Relaxed structures from a DFT study of randomly placed Pt atoms on Si sites in Pt2Si (I4/mmm); 6.1 per 100 lattice sites, or 18% of the Si sites

They can include metastable forms, forms that only their symmetry keeps from distorting, and reference structures, such as a clean host or a free molecule. Many lattices were held, and may come from another functional. Learned potentials proposed many of the starting structures, and made any amorphous part.

A periodic cell (144 Pt and 54 Si atoms), relaxed in PBEsol with the lattice free:
198
Lattice="11.8728 -7.9128 -0.0088 -5.93 -9.8918 -9.0608 3.9441 7.8789 -12.0378" pbc="T T T"
Pt 5.917 -7.943 -19.75
Pt 3.942 -5.976 -19.673
Pt 1.951 -4.069 -19.396
Pt 0.022 -2.01 -19.146
Si 4.067 -7.915 -18.181
Pt 8.002 -8.188 -18.079
Si 3.961 -4.079 -18.122
Si 7.885 -4.081 -17.972
Si -0.228 0.027 -17.98
Si -0.008 -4.046 -17.919
Pt 3.95 -2.04 -16.923
Pt 1.99 -7.927 -16.78
Pt 1.909 0.006 -16.759
Pt -0.031 -6.021 -16.625
Pt 3.944 -5.998 -16.643
Pt 1.986 -4.024 -16.561
Pt 5.912 -4.047 -16.63
Pt 5.908 -7.949 -16.508
Pt 7.917 -6.02 -16.466
Pt 11.847 -5.949 -16.49
Pt -1.969 -3.934 -16.537
Pt 7.854 -2.028 -16.496
Pt 9.865 -3.995 -16.44
Pt 0.021 -2.002 -16.412
Pt 9.918 -7.97 -16.278
Pt 7.973 -9.929 -16.146
Si 5.925 -9.955 -15.067
Pt -2.237 -6.067 -15.086
Si 1.889 -5.928 -15.135
Si 5.944 -5.928 -15.067
Si 9.859 -5.972 -14.98
Pt 5.656 -2.01 -14.978
Si 9.765 -2.005 -15.017
Pt 2.236 -1.896 -15.004
Si 1.971 1.772 -15.025
Si 5.91 1.824 -15.001
Si 10.005 -10.019 -14.881
Pt 3.881 -9.919 -13.991
Pt 1.902 -7.954 -13.895
Pt 3.921 -6.01 -13.756
Pt 5.957 -7.943 -13.659
Pt 11.845 -1.995 -13.699
Pt 1.965 3.913 -13.675
Pt 5.946 3.912 -13.658
Pt 5.979 -11.853 -13.56
Pt -0.048 -5.991 -13.565
Pt 11.857 -5.967 -13.568
Pt 9.854 -0.001 -13.576
Pt 7.917 -5.969 -13.498
Pt 1.962 -4.058 -13.519
Pt 9.861 -3.977 -13.543
Pt 3.945 1.994 -13.524
Pt 7.911 1.984 -13.53
Pt 7.943 -9.898 -13.422
Pt -1.976 -8.01 -13.366
Pt 9.901 -7.94 -13.42
Pt 5.919 -4.073 -13.4
Pt -1.992 -3.992 -13.367
Pt 0.048 -2.005 -13.416
Pt 7.864 -2.006 -13.449
Pt 1.993 0.033 -13.284
Pt 5.904 0.017 -13.341
Pt 7.909 -13.843 -13.163
Pt 3.934 -2.072 -13.046
Si 11.857 0 -12.254
Si 11.889 -3.966 -12.179
Si 3.986 4.126 -12.157
Pt 3.82 -11.72 -12.093
Pt 3.813 -8.103 -12.129
Si 0.139 -7.977 -12.129
Si 7.915 4.097 -12.133
Si 7.833 -7.9 -12.032
Si 3.957 -4.23 -12.025
Si -0.011 -3.985 -12.047
Si 7.869 -3.984 -12.009
Si -0.012 -0.056 -11.971
Si 7.909 -0.017 -12.037
Si 7.863 -11.855 -11.928
Si -3.928 -7.851 -11.901
Si 3.96 -0.002 -11.901
Pt 13.857 0.142 -11.093
Pt 11.827 -1.971 -10.861
Pt 1.98 4.001 -10.777
Pt -0.046 -9.926 -10.657
Pt -0.036 -5.944 -10.698
Pt 11.857 -5.937 -10.689
Pt 9.89 -3.982 -10.651
Pt 1.98 -3.92 -10.682
Pt 3.966 2.022 -10.675
Pt 7.93 -9.874 -10.61
Pt 5.935 -7.903 -10.577
Pt 9.897 -0.017 -10.646
Pt 7.949 1.968 -10.624
Pt 5.989 3.899 -10.647
Pt 5.943 -15.766 -10.549
Pt 3.958 -13.818 -10.454
Pt 5.94 -11.911 -10.521
Pt -1.921 -7.89 -10.532
Pt 9.873 -7.916 -10.522
Pt 3.986 -6.016 -10.503
Pt 7.892 -5.942 -10.52
Pt 5.919 -4.008 -10.455
Pt -0.036 -1.993 -10.456
Pt 7.925 -2.005 -10.541
Pt 5.955 -0.019 -10.484
Pt 1.909 -11.858 -10.354
Pt 1.866 -7.974 -10.446
Pt -1.976 -3.949 -10.438
Pt 1.97 -0.042 -10.443
Pt 4.083 5.772 -10.392
Pt 7.963 -13.837 -10.323
Pt 3.958 -2.013 -10.349
Pt 3.838 -9.892 -10.24
Si 10.041 -2.014 -9.165
Pt 13.778 -1.545 -9.183
Si 1.98 2.021 -9.241
Si 1.999 -13.852 -9.05
Pt -2.253 -10.064 -9.107
Si 9.869 -5.931 -9.113
Si 5.958 2.005 -9.143
Si 5.923 -13.735 -8.962
Si 9.78 -9.884 -8.993
Si 5.866 -6.07 -8.973
Si -1.841 -5.956 -8.993
Pt 1.91 -5.873 -8.982
Si 1.951 -2.114 -8.986
Si 5.941 -2.039 -9.018
Si 1.884 -9.863 -8.935
Pt 5.988 -9.883 -8.905
Pt 2.003 4.01 -8.006
Pt 11.9 -5.962 -7.843
Pt 9.88 -0.009 -7.752
Pt 3.939 1.929 -7.821
Pt 6.026 -15.776 -7.723
Pt 9.932 -3.977 -7.699
Pt 7.95 -2.025 -7.7
Pt -0.07 -9.925 -7.607
Pt 9.889 -7.883 -7.554
Pt 7.918 -5.946 -7.562
Pt 1.976 -0.024 -7.624
Pt 5.923 -0.012 -7.637
Pt 3.951 -13.852 -7.52
Pt 7.957 -13.819 -7.456
Pt 1.97 -11.892 -7.496
Pt -2.017 -7.894 -7.544
Pt 5.958 -3.997 -7.528
Pt -1.99 -3.937 -7.484
Pt 3.969 -1.972 -7.512
Pt -0.042 -1.941 -7.546
Pt 11.81 -1.939 -7.532
Pt 1.958 -7.954 -7.406
Pt 5.94 -11.904 -7.269
Pt 3.898 -9.925 -7.307
Pt 7.973 -9.872 -7.28
Pt 5.934 -7.881 -7.266
Pt 3.968 -5.959 -7.347
Pt -0.057 -5.9 -7.323
Pt 1.963 -3.896 -7.331
Si 7.866 -0.025 -6.267
Si -0.052 -7.908 -6.09
Pt 12.139 -4.068 -6.082
Si 8.029 -4.004 -6.124
Si 0.009 0.199 -6.125
Si 3.968 0.165 -6.123
Si 7.936 -7.856 -5.967
Si 4.001 -3.979 -6.013
Si -0.046 -3.939 -5.986
Si 7.925 -11.886 -5.932
Si 3.939 -7.936 -5.906
Pt 7.883 -1.999 -4.841
Pt 1.997 -0.024 -4.763
Pt 4.008 -1.987 -4.691
Pt -0.008 -1.947 -4.704
Pt 5.933 -0.037 -4.655
Pt 1.938 -7.872 -4.579
Pt 9.916 -7.881 -4.608
Pt 5.971 -3.964 -4.573
Pt 9.929 -3.955 -4.61
Pt 7.885 -9.875 -4.469
Pt 7.935 -5.914 -4.527
Pt -1.986 -3.971 -4.495
Pt 1.977 -4.038 -4.526
Pt 5.937 -7.898 -4.409
Pt -0.032 -5.941 -4.439
Pt 3.963 -5.933 -4.433
Pt 11.931 -5.996 -4.345
Si 2.019 -2.066 -3.288
Si 9.892 -9.867 -3.137
Si 6.134 -1.968 -3.099
Si 5.941 -5.881 -3.021
Si 9.932 -5.779 -3.029
Pt 2.031 -0.099 -2.038
Pt 4.005 -2.052 -1.862
Pt 0.033 -2.047 -1.873
Pt 9.943 -7.878 -1.767
Pt 7.932 -5.899 -1.602
Pt 5.958 -3.952 -1.554
Pt 0.38 -0.205 -0.08

A periodic cell (144 Pt and 54 Si atoms), relaxed in PBEsol with the lattice free:
198
Lattice="-9.9208 9.881 -2.9698 5.9589 9.9208 9.0179 7.9407 3.9267 -11.9758" pbc="T T T"
Si -1.907 13.864 -14.86
Si 0.162 11.878 -12.033
Pt 0.31 15.992 -11.975
Si 3.982 8.093 -11.848
Pt -1.932 11.828 -10.65
Pt 0.116 13.799 -10.622
Pt 8.031 6.024 -10.454
Pt 0.006 9.894 -10.456
Pt 3.943 13.839 -10.457
Pt 1.972 7.919 -10.418
Pt 2.033 11.833 -10.399
Pt 6.117 3.977 -10.332
Pt 4.034 6.037 -10.331
Pt 6.026 7.946 -10.326
Pt 4.013 9.861 -10.236
Pt 2.097 15.832 -10.117
Pt 0.089 17.766 -10.077
Si 2.027 5.912 -8.989
Si -2 10.003 -9
Si 6.064 5.947 -8.939
Si 1.974 9.9 -8.95
Pt -1.817 13.805 -8.95
Si 1.834 13.789 -8.916
Si 6.002 9.887 -8.81
Si 2.09 17.814 -8.74
Pt 3.881 14.027 -7.662
Pt -2.025 7.893 -7.578
Pt 1.983 7.886 -7.556
Pt 5.977 3.944 -7.521
Pt 4.004 5.93 -7.495
Pt 8.013 5.98 -7.542
Pt -4.004 9.85 -7.542
Pt -0.033 9.858 -7.519
Pt -5.974 11.83 -7.516
Pt 1.908 11.835 -7.496
Pt 5.992 7.89 -7.417
Pt 3.965 9.876 -7.448
Pt 6.135 11.834 -7.446
Pt -3.958 13.816 -7.418
Pt -1.982 11.801 -7.315
Pt -1.929 15.828 -7.272
Pt 4.021 17.77 -7.31
Pt 2.027 19.777 -7.285
Pt 7.995 9.795 -7.243
Pt 0.051 13.877 -7.177
Pt 1.952 15.874 -7.246
Pt 0.012 17.842 -7.233
Pt 5.963 15.854 -7.101
Pt 7.945 13.882 -7.008
Si -0.039 7.874 -6.132
Si 4.069 3.912 -6.037
Si 3.996 7.938 -6.046
Si -3.993 11.847 -6.02
Pt 4.031 12.085 -6.025
Si 7.964 7.783 -5.866
Si 0.02 11.845 -5.93
Si 4.03 19.747 -5.875
Si 7.9 11.822 -5.806
Si 3.942 15.701 -5.84
Si -0.008 15.865 -5.786
Si 7.947 15.861 -5.613
Pt 2.019 3.918 -4.663
Pt 0.009 5.877 -4.748
Pt 4.005 5.916 -4.668
Pt -2.004 7.833 -4.694
Pt 1.969 7.89 -4.742
Pt -5.959 11.876 -4.657
Pt -3.976 9.838 -4.644
Pt -0.037 9.836 -4.613
Pt 5.949 7.892 -4.512
Pt -7.928 9.886 -4.515
Pt 3.967 9.878 -4.532
Pt -2.006 11.846 -4.478
Pt 1.942 11.895 -4.455
Pt -3.975 13.83 -4.493
Pt 7.92 9.84 -4.371
Pt 9.906 11.807 -4.407
Pt -0.042 13.852 -4.365
Pt -2.018 15.84 -4.369
Pt 3.968 17.793 -4.366
Pt 2.02 19.779 -4.377
Pt 5.971 19.793 -4.416
Pt 4.047 21.756 -4.449
Pt 5.957 11.854 -4.287
Pt 7.89 13.831 -4.273
Pt 1.966 15.857 -4.345
Pt -0.022 17.832 -4.331
Pt 7.906 17.885 -4.278
Pt 3.975 13.903 -4.202
Pt 5.928 15.863 -4.248
Pt 9.952 16.048 -4.216
Si 1.998 5.861 -3.292
Si -2.017 5.719 -3.195
Si 1.969 9.877 -3.161
Si -2.032 9.813 -3.122
Si -5.926 9.884 -3.137
Si 1.849 1.994 -3.046
Si 5.993 5.933 -3.031
Si 5.89 9.839 -2.976
Si -2.071 13.859 -2.952
Si -5.871 14.163 -3.019
Si 9.923 9.945 -2.86
Si 1.947 13.856 -2.934
Pt 10.034 13.876 -2.867
Si -2.082 17.806 -2.938
Si 1.983 17.831 -2.884
Si 5.931 17.862 -2.866
Si 2.018 21.776 -2.924
Si 5.973 13.847 -2.828
Pt 1.935 7.84 -1.979
Pt 0.035 5.85 -1.914
Pt 3.965 5.909 -1.851
Pt -1.941 7.78 -1.897
Pt -5.851 11.964 -1.872
Pt -0.043 9.82 -1.751
Pt 2.063 3.995 -1.659
Pt -3.964 5.881 -1.74
Pt -5.923 7.907 -1.654
Pt -3.993 9.891 -1.695
Pt 5.899 7.892 -1.562
Pt 3.897 9.844 -1.631
Pt -7.835 9.919 -1.612
Pt -2.077 11.839 -1.639
Pt 1.937 11.833 -1.649
Pt 7.894 9.872 -1.478
Pt 5.934 11.832 -1.467
Pt -0.053 13.834 -1.547
Pt 1.953 15.824 -1.456
Pt 3.942 13.836 -1.419
Pt -3.959 13.882 -1.396
Pt -1.99 15.824 -1.423
Pt 5.932 15.854 -1.396
Pt -0.023 17.802 -1.441
Pt 3.952 17.838 -1.409
Pt 1.968 19.797 -1.427
Pt 9.931 11.818 -1.296
Pt 7.913 13.85 -1.34
Pt 0.171 2.1 -1.222
Pt -1.937 4.124 -1.186
Si -0.122 11.745 -0.234
Pt 0.103 7.649 -0.069
Si 3.946 11.766 -0.086
Si 0.083 4.269 0.016
Pt 3.634 7.678 -0.022
Pt -3.787 7.84 -0.035
Si -4.215 11.789 -0.033
Si 7.927 11.85 0.048
Si -0.04 15.81 0.03
Si 3.916 15.812 0.034
Si -0.101 19.772 0.046
Si -3.917 15.93 0.164
Pt 1.888 11.796 1.072
Pt 2.067 4.07 1.25
Pt 0.011 9.867 1.206
Pt -2.105 11.904 1.178
Pt 3.84 9.873 1.328
Pt -0.132 13.756 1.254
Pt 5.9 7.819 1.382
Pt 7.923 9.88 1.447
Pt 5.932 11.859 1.362
Pt 3.934 13.805 1.382
Pt 1.938 15.773 1.445
Pt 5.952 15.818 1.431
Pt 7.976 13.858 1.513
Pt -0.027 17.79 1.499
Pt 9.931 11.863 1.56
Pt -3.942 13.886 1.615
Pt -1.964 15.796 1.602
Pt -2.001 19.779 1.614
Pt -1.884 7.87 1.713
Pt -5.913 15.834 1.778
Pt -3.973 17.763 1.805
Pt 0.069 5.888 1.855
Pt 3.99 5.907 1.864
Pt 1.935 7.822 1.937
Si 5.928 13.786 2.839
Si 1.961 17.728 2.921
Pt 5.767 9.778 3.015
Pt -1.763 10.126 3.04
Pt 1.765 13.529 2.968
Si -1.891 13.657 3.042
Pt 1.846 10.138 3.11
Si -1.975 17.784 3.065
Si 2.033 5.782 3.26
Pt 3.994 13.873 4.251
Pt 6.003 11.938 4.375
Pt 1.944 15.787 4.397
Pt -0.001 17.796 4.429
Pt -1.978 15.788 4.529
Pt 1.968 7.882 4.742
Pt -3.894 17.792 4.664
Pt 3.891 9.89 4.809
Pt -0.065 13.828 4.784
Pt 1.914 11.902 4.981
Si -0.02 15.861 5.983
Si 3.963 7.973 6.191
Pt 4.159 12.116 6.159
Pt 4.175 9.937 7.627

A periodic cell (144 Pt and 54 Si atoms), relaxed in PBEsol with the lattice free:
198
Lattice="13.8979 -1.962 2.9962 -2 -13.8248 -2.9887 1.9982 1.9921 -15.019" pbc="T T T"
Pt 5.928 -11.892 -16.562
Pt 1.97 -11.901 -16.541
Pt 3.935 -9.875 -16.412
Pt 1.891 -7.893 -16.177
Si 1.994 -9.98 -14.99
Si 5.932 -9.912 -15.005
Si 9.944 -9.9 -15.005
Si 1.884 -1.947 -15.016
Si 6.012 -5.935 -14.901
Si 1.948 -5.892 -14.793
Pt 9.888 -3.882 -13.869
Pt 7.951 -1.927 -13.873
Pt 5.879 -11.94 -13.754
Pt -0.036 -9.866 -13.751
Pt 6.02 -3.877 -13.774
Pt 3.967 -1.911 -13.777
Pt 9.941 -11.906 -13.74
Pt 1.956 -11.918 -13.572
Pt 13.91 -11.853 -13.607
Pt 7.943 -9.874 -13.601
Pt 11.962 -9.83 -13.599
Pt 1.977 0.002 -13.594
Pt 5.948 -0.004 -13.632
Pt 3.961 -9.901 -13.519
Pt 5.968 -7.923 -13.463
Pt 9.952 -7.909 -13.485
Pt 7.977 -5.926 -13.509
Pt 11.932 -5.91 -13.516
Pt 1.982 -7.928 -13.405
Pt 13.906 -7.874 -13.45
Pt 3.99 -5.912 -13.355
Pt 1.979 -3.904 -13.419
Si 11.863 -11.793 -12.231
Si 11.928 -0.171 -12.156
Pt 7.868 -12.048 -12.103
Si 3.986 -11.911 -12.076
Si 3.995 -0.155 -12.052
Si 7.871 -0.238 -12.128
Pt -0.289 -11.833 -12.017
Si 3.989 -7.867 -12.003
Si 7.982 -7.85 -12.02
Si 11.913 -7.8 -12.009
Pt 11.667 -3.771 -12.005
Pt 4.191 -3.717 -11.957
Pt 8.013 -3.74 -11.983
Pt 11.884 -13.798 -10.967
Pt 9.906 -0.055 -10.888
Pt 9.993 -11.782 -10.685
Pt 3.984 -9.893 -10.71
Pt 11.92 -9.842 -10.686
Pt 1.999 -0.029 -10.68
Pt 13.92 -0.007 -10.731
Pt 1.97 -11.851 -10.576
Pt 7.975 -9.867 -10.616
Pt 2.004 -7.882 -10.579
Pt 5.99 -7.89 -10.62
Pt 5.945 -0.027 -10.55
Pt 9.935 -7.904 -10.549
Pt 13.869 -7.887 -10.49
Pt 4.004 -5.905 -10.46
Pt 13.862 -3.946 -10.485
Pt 5.903 -11.883 -10.442
Pt -0.033 -9.788 -10.41
Pt 7.972 -5.911 -10.394
Pt 11.901 -5.905 -10.432
Pt 2.013 -3.864 -10.403
Pt 11.894 -1.856 -10.298
Pt 7.97 -13.802 -10.208
Pt 6.049 -3.844 -10.159
Pt 3.993 -1.886 -10.187
Pt 7.954 -1.86 -10.19
Pt 9.892 -3.823 -10.095
Si 1.971 -9.877 -9.162
Si 6.096 -9.905 -9.154
Si 9.832 -10.024 -9.069
Si 13.882 -9.972 -9.096
Si 2 -5.87 -9.072
Si 13.922 -2.052 -9.06
Si 5.968 -5.866 -9.004
Si 9.942 -5.915 -8.959
Si 13.932 -5.866 -8.971
Si 5.987 -13.786 -8.871
Pt 10.265 -13.643 -8.913
Si 1.98 -1.791 -8.919
Si 9.946 -1.701 -8.851
Si 5.969 -1.884 -8.807
Pt 4.026 -9.907 -7.995
Pt 11.862 -9.894 -7.832
Pt 6.037 -7.904 -7.817
Pt 1.931 -11.8 -7.656
Pt 2.029 -7.902 -7.734
Pt 9.825 -7.944 -7.698
Pt 13.964 -7.889 -7.662
Pt -0.011 -9.854 -7.563
Pt 0.091 -5.872 -7.574
Pt 3.986 -5.922 -7.574
Pt 11.938 -5.845 -7.576
Pt 3.954 -13.761 -7.5
Pt 5.997 -11.822 -7.538
Pt 7.921 -9.88 -7.47
Pt 7.949 -5.897 -7.477
Pt 2.008 -3.887 -7.509
Pt 11.95 -1.943 -7.465
Pt 9.935 -3.89 -7.367
Pt 13.922 -3.908 -7.435
Pt 5.956 0.043 -7.42
Pt 7.995 -13.794 -7.337
Pt 5.969 -3.92 -7.347
Pt 3.969 -1.949 -7.347
Pt 7.951 -1.925 -7.32
Pt 1.994 0.052 -7.276
Pt 9.883 -11.749 -7.163
Pt 11.95 -13.676 -6.971
Si 0.043 -7.867 -6.187
Pt 4.176 -8.193 -6.072
Pt 11.878 -8.01 -6.084
Si 0.145 -11.859 -5.967
Pt 3.917 -11.567 -5.972
Si 7.677 -7.915 -6.026
Si 3.943 -4.028 -5.983
Si 11.952 -3.813 -5.966
Si 3.988 0.041 -5.959
Si 7.811 -11.826 -5.886
Si 11.889 -11.518 -5.909
Si 7.975 -3.945 -5.928
Pt 1.942 -7.933 -4.898
Pt 9.696 -8.076 -4.761
Pt -0.07 -9.842 -4.722
Pt -0.094 -5.952 -4.722
Pt 12.089 -5.813 -4.704
Pt 3.996 -5.957 -4.571
Pt 7.88 -5.929 -4.581
Pt 1.953 -3.987 -4.594
Pt 5.952 -3.899 -4.508
Pt 9.967 -3.903 -4.53
Pt 3.958 -1.973 -4.497
Pt 3.919 -13.785 -4.44
Pt 7.951 -13.807 -4.425
Pt 7.84 -9.94 -4.362
Pt 13.961 -3.848 -4.435
Pt 7.959 -1.937 -4.448
Pt 1.996 -0.009 -4.394
Pt 11.942 -13.762 -4.263
Pt 5.928 -11.866 -4.303
Pt 1.914 -11.819 -4.31
Pt 9.901 -11.802 -4.322
Pt 11.983 -1.925 -4.329
Pt 11.843 -9.827 -4.238
Pt 5.977 -7.933 -4.239
Pt 4.005 -9.858 -4.061
Pt 10.061 -6.142 -3.129
Si 1.946 -13.793 -2.986
Si 5.913 -13.839 -3.001
Pt 1.848 -6.189 -3.026
Si 5.916 -5.89 -3.043
Si 13.846 -5.888 -3.047
Si 1.979 -2.061 -3.029
Si 9.978 -1.951 -2.995
Si 5.939 -1.844 -3.041
Si 9.929 -13.782 -2.923
Si 9.842 -9.737 -2.901
Pt 1.747 -9.586 -2.896
Si 5.952 -9.91 -2.784
Si 13.917 -1.928 -2.846
Pt 5.949 -3.879 -1.683
Pt 7.905 -5.95 -1.631
Pt 1.939 -3.979 -1.568
Pt 9.97 -3.934 -1.629
Pt 3.949 -1.944 -1.581
Pt 7.95 -1.916 -1.598
Pt 7.931 -13.87 -1.541
Pt 11.927 -13.809 -1.46
Pt 4.008 -5.941 -1.543
Pt 13.911 -3.949 -1.487
Pt -0.007 -1.999 -1.535
Pt 1.976 -0.026 -1.515
Pt 5.941 -11.914 -1.423
Pt 9.942 -11.836 -1.434
Pt 7.938 -9.906 -1.382
Pt 11.891 -9.875 -1.401
Pt 5.954 -7.909 -1.389
Pt 11.957 -5.932 -1.386
Pt 11.939 -1.938 -1.42
Pt 3.941 -9.894 -1.29
Pt 9.954 -7.928 -1.268
Pt -0.05 -5.941 -1.264
Pt 1.958 -7.846 -1.03
Si 7.956 -3.935 -0.267
Si 3.942 -3.928 -0.194
Si 0.029 -0.032 -0.06
Si 12.089 -11.832 0.028
Si 7.935 -7.93 0.034
Si 11.94 -3.959 -0.043
Si 12.065 -7.907 0.07
Pt 9.909 -3.927 1.196
Pt 7.928 -2.009 1.306
Pt 11.934 -1.983 1.447
Pt 11.87 -5.915 1.481

A periodic cell (132 Pt and 66 Si atoms), relaxed in PBEsol with the lattice free:
198
Lattice="12.0391 -8.0391 0.0022 -5.9981 -10.0144 -8.5412 3.996 8.0166 -11.3923" pbc="T T T"
Pt 6.025 -8.026 -18.508
Pt 10.033 -8.033 -18.508
Pt 4.017 -6.018 -18.508
Pt 2.009 -4.01 -18.51
Pt 0.002 -2.001 -18.509
Si 4.021 -8.022 -17.084
Si 8.03 -8.028 -17.084
Si 0.006 -4.006 -17.085
Si 4.015 -4.012 -17.085
Si 0 0.004 -17.086
Pt 8.032 -10.035 -15.66
Pt 2.016 -8.02 -15.66
Pt 6.025 -8.027 -15.66
Pt 10.034 -8.033 -15.66
Pt 0.008 -6.013 -15.662
Pt 4.017 -6.019 -15.661
Pt 8.026 -6.025 -15.661
Pt 12.035 -6.031 -15.661
Pt -1.999 -4.004 -15.661
Pt 2.01 -4.01 -15.661
Pt 6.019 -4.017 -15.661
Pt 10.028 -4.023 -15.661
Pt 0.002 -2.002 -15.663
Pt 4.011 -2.008 -15.662
Pt 8.02 -2.015 -15.662
Pt 2.004 0 -15.662
Si 6.029 -10.031 -14.236
Si 10.038 -10.037 -14.236
Si -1.995 -6.008 -14.237
Si 2.014 -6.015 -14.237
Si 6.022 -6.021 -14.237
Si 10.031 -6.027 -14.237
Si 2.007 -2.004 -14.238
Si 6.016 -2.011 -14.238
Si 10.025 -2.017 -14.238
Si 2.001 2.006 -14.239
Pt 8.039 -14.046 -12.811
Pt 6.031 -12.038 -12.812
Pt 4.024 -10.03 -12.812
Pt 8.033 -10.036 -12.812
Pt -1.993 -8.015 -12.814
Pt 2.016 -8.021 -12.813
Pt 6.025 -8.028 -12.813
Pt 10.034 -8.034 -12.813
Pt 0.009 -6.013 -12.813
Pt 4.018 -6.019 -12.813
Pt 8.026 -6.025 -12.813
Pt 12.035 -6.031 -12.813
Pt -1.999 -4.005 -12.814
Pt 2.01 -4.011 -12.814
Pt 6.019 -4.017 -12.814
Pt 10.027 -4.024 -12.814
Pt 0.003 -2.003 -12.814
Pt 4.011 -2.009 -12.814
Pt 8.02 -2.015 -12.813
Pt 12.029 -2.021 -12.813
Pt 2.003 -0.001 -12.815
Pt 6.012 -0.007 -12.815
Pt 10.021 -0.013 -12.815
Pt 4.005 2.001 -12.815
Pt 8.014 1.995 -12.814
Pt 1.997 4.009 -12.816
Pt 6.006 4.003 -12.816
Si 4.028 -12.034 -11.388
Si 8.037 -12.04 -11.388
Si -3.996 -8.011 -11.389
Si 0.013 -8.017 -11.389
Si 4.021 -8.024 -11.389
Si 8.03 -8.03 -11.389
Si 0.006 -4.007 -11.39
Si 4.015 -4.013 -11.39
Si 8.024 -4.019 -11.389
Si 12.033 -4.026 -11.389
Si 0 0.003 -11.391
Si 4.009 -0.003 -11.391
Si 8.018 -0.009 -11.39
Si 12.027 -0.016 -11.39
Si 4.003 4.007 -11.391
Si 8.012 4.001 -11.391
Pt 6.038 -16.048 -9.963
Pt 4.03 -14.041 -9.964
Pt 8.039 -14.047 -9.964
Pt 2.023 -12.032 -9.964
Pt 6.032 -12.038 -9.964
Pt 0.015 -10.024 -9.965
Pt 4.024 -10.03 -9.965
Pt 8.033 -10.036 -9.965
Pt -1.992 -8.016 -9.965
Pt 2.016 -8.022 -9.965
Pt 6.025 -8.028 -9.965
Pt 10.034 -8.034 -9.965
Pt 0.009 -6.014 -9.966
Pt 4.017 -6.02 -9.966
Pt 8.026 -6.026 -9.966
Pt 12.035 -6.032 -9.966
Pt -1.999 -4.005 -9.966
Pt 2.01 -4.011 -9.966
Pt 6.019 -4.018 -9.966
Pt 10.028 -4.024 -9.965
Pt 0.002 -2.003 -9.967
Pt 4.011 -2.01 -9.967
Pt 8.02 -2.016 -9.967
Pt 12.029 -2.022 -9.967
Pt 2.004 -0.001 -9.967
Pt 6.013 -0.007 -9.966
Pt 10.022 -0.014 -9.966
Pt 14.031 -0.02 -9.966
Pt 4.005 2 -9.968
Pt 8.014 1.994 -9.968
Pt 1.998 4.009 -9.967
Pt 6.007 4.003 -9.967
Pt 3.999 6.011 -9.969
Si 2.026 -14.036 -8.54
Si 6.035 -14.043 -8.54
Si -1.989 -10.02 -8.541
Si 2.02 -10.026 -8.541
Si 6.029 -10.032 -8.541
Si 10.038 -10.038 -8.541
Si -1.995 -6.01 -8.542
Si 2.014 -6.016 -8.542
Si 6.023 -6.022 -8.542
Si 10.032 -6.028 -8.541
Si 2.008 -2.005 -8.542
Si 6.016 -2.012 -8.542
Si 10.025 -2.018 -8.542
Si 14.034 -2.024 -8.542
Si 2.001 2.005 -8.543
Si 6.01 1.998 -8.543
Pt 4.03 -14.041 -7.116
Pt 8.039 -14.047 -7.116
Pt 2.022 -12.033 -7.117
Pt 6.031 -12.039 -7.117
Pt 0.015 -10.024 -7.117
Pt 4.024 -10.031 -7.117
Pt 8.033 -10.037 -7.117
Pt -1.993 -8.016 -7.118
Pt 2.016 -8.023 -7.118
Pt 6.025 -8.029 -7.118
Pt 10.034 -8.035 -7.118
Pt 0.009 -6.014 -7.118
Pt 4.018 -6.02 -7.118
Pt 8.027 -6.027 -7.117
Pt 12.036 -6.033 -7.117
Pt -1.999 -4.006 -7.119
Pt 2.01 -4.012 -7.119
Pt 6.019 -4.019 -7.119
Pt 10.028 -4.025 -7.119
Pt 0.003 -2.004 -7.118
Pt 4.012 -2.01 -7.118
Pt 8.02 -2.016 -7.118
Pt 12.029 -2.023 -7.118
Pt 2.004 -0.002 -7.12
Pt 6.013 -0.008 -7.12
Pt 10.021 -0.015 -7.119
Pt 4.005 2 -7.119
Pt 1.997 4.008 -7.121
Si 4.028 -12.035 -5.693
Si 8.037 -12.041 -5.692
Si 0.013 -8.018 -5.694
Si 4.022 -8.025 -5.694
Si 8.031 -8.031 -5.693
Si 0.007 -4.008 -5.694
Si 4.015 -4.014 -5.694
Si 8.024 -4.021 -5.694
Si 12.033 -4.027 -5.694
Si 0 0.002 -5.695
Si 4.009 -0.004 -5.695
Si 8.018 -0.01 -5.695
Pt 8.033 -10.038 -4.27
Pt 2.017 -8.023 -4.27
Pt 6.026 -8.029 -4.269
Pt 10.034 -8.035 -4.269
Pt 0.009 -6.015 -4.271
Pt 4.018 -6.021 -4.271
Pt 8.027 -6.028 -4.271
Pt 12.035 -6.034 -4.27
Pt -1.998 -4.006 -4.271
Pt 2.011 -4.013 -4.27
Pt 6.019 -4.019 -4.27
Pt 10.028 -4.025 -4.27
Pt 0.003 -2.005 -4.272
Pt 4.011 -2.011 -4.272
Pt 8.02 -2.017 -4.271
Pt 2.004 -0.002 -4.271
Pt 6.013 -0.009 -4.271
Si 10.038 -10.04 -2.845
Si 2.014 -6.017 -2.846
Si 6.023 -6.023 -2.846
Si 10.032 -6.03 -2.846
Si 2.008 -2.007 -2.847
Si 6.017 -2.013 -2.847
Pt 10.034 -8.036 -1.422
Pt 8.027 -6.028 -1.422
Pt 6.019 -4.02 -1.423
Pt 0.003 -2.005 -1.423
Pt 4.012 -2.011 -1.423
Pt 2.004 -0.003 -1.424
Si 0.001 0.001 0
